Relaxed structures: Y2C3N6

In Y2C3N6, every Y atom was replaced by Sc or Lu. Each began in the structure of Y2C3N6, and the atoms and the lattice relaxed within its symmetry.

Lu2C3N6 (C2/m), held on the lattice of Y2C3N6, relaxed in r2SCAN:
{"group": "C2/m", "cell": {"a": 14.298, "b": 3.779, "c": 5.22, "beta": 95.94}, "sites": [["C", "2a", 0, 0, 0], ["C", "4i", 0.1715, 0.5, 0.0925], ["Lu", "4i", 0.1338, 0, 0.568], ["N", "4i", 0.0111, 0, 0.2363], ["N", "4i", 0.1566, 0.5, 0.86], ["N", "4i", 0.1896, 0.5, 0.3313]]}

Lu2C3N6 (C2/m), held on the lattice of Y2C3N6, relaxed in PBEsol:
{"group": "C2/m", "cell": {"a": 14.129, "b": 3.748, "c": 5.209, "beta": 95.53}, "sites": [["C", "2a", 0, 0, 0], ["C", "4i", 0.1716, 0.5, 0.0935], ["Lu", "4i", 0.1339, 0, 0.5679], ["N", "4i", 0.0119, 0, 0.2376], ["N", "4i", 0.1562, 0.5, 0.8597], ["N", "4i", 0.1902, 0.5, 0.3336]]}
